Relaxed surfaces of TiWAu (P4/nmm)

Miller indices refer to the conventional cell with roughly a = 3.2 Å, c = 9.6 Å. A slab's termination, or an adsorbate's site, needn't be the most stable one. Unless it was free, the lattice is the bulk crystal's, which may come from another functional.

A (001) slab (4 Au, 4 Ti and 4 W atoms), relaxed in r2SCAN:
12
Lattice="3.2261 0 0 0 3.2261 0 0 0 31.7433" pbc="T T F"
Au 0.807 0.807 7.304
Ti 2.42 2.42 8.854
W 0.807 0.807 10.439
W 2.42 2.42 11.939
Ti 0.807 0.807 13.538
Au 2.42 2.42 14.992
Au 0.807 0.807 16.751
Ti 2.42 2.42 18.206
W 0.807 0.807 19.804
W 2.42 2.42 21.305
Ti 0.807 0.807 22.889
Au 2.42 2.42 24.439
